Relaxed structures from a DFT study of a stack of MoS2, MoS2 and WS2 (bottom to top) in AbA BcB CaC stacking; sites lettered from the bottom, anions in capitals, strained to a common lattice

They can include metastable forms, forms that only their symmetry keeps from distorting, and reference structures, such as a clean host or a free molecule. Many lattices were held, and may come from another functional.

A free-standing sheet (2 Mo, 6 S and 1 W atoms), relaxed in r2SCAN+rVV10:
9
Lattice="2.747 -1.586 0 2.747 1.586 0 0 0 30" pbc="T T F"
S 0 0 7.21
Mo 1.831 0 8.768
S 0 0 10.327
S 1.831 0 13.428
Mo 3.663 0 14.986
S 1.831 0 16.545
S 3.663 0 19.666
W 0 0 21.231
S 3.663 0 22.797

A free-standing sheet (2 Mo, 6 S and 1 W atoms), relaxed in rev-vdW-DF2:
9
Lattice="2.7415 -1.5828 0 2.7415 1.5828 0 0 0 30" pbc="T T F"
S 0 0 7.254
Mo 1.828 0 8.824
S 0 0 10.396
S 1.828 0 13.412
Mo 3.655 0 14.983
S 1.828 0 16.555
S 3.655 0 19.593
W 0 0 21.173
S 3.655 0 22.754

A free-standing sheet (2 Mo, 6 S and 1 W atoms), relaxed in optB86b-vdW:
9
Lattice="2.7398 -1.5818 0 2.7398 1.5818 0 0 0 30" pbc="T T F"
S 0 0 7.234
Mo 1.827 0 8.804
S 0 0 10.376
S 1.827 0 13.412
Mo 3.653 0 14.982
S 1.827 0 16.555
S 3.653 0 19.611
W 0 0 21.193
S 3.653 0 22.774

A free-standing sheet (2 Mo, 6 S and 1 W atoms), relaxed in LDA:
9
Lattice="2.7055 -1.562 0 2.7055 1.562 0 0 0 30" pbc="T T F"
S 0 0 7.418
Mo 1.804 0 8.973
S 0 0 10.53
S 1.804 0 13.421
Mo 3.607 0 14.977
S 1.804 0 16.535
S 3.607 0 19.458
W 0 0 21.026
S 3.607 0 22.593
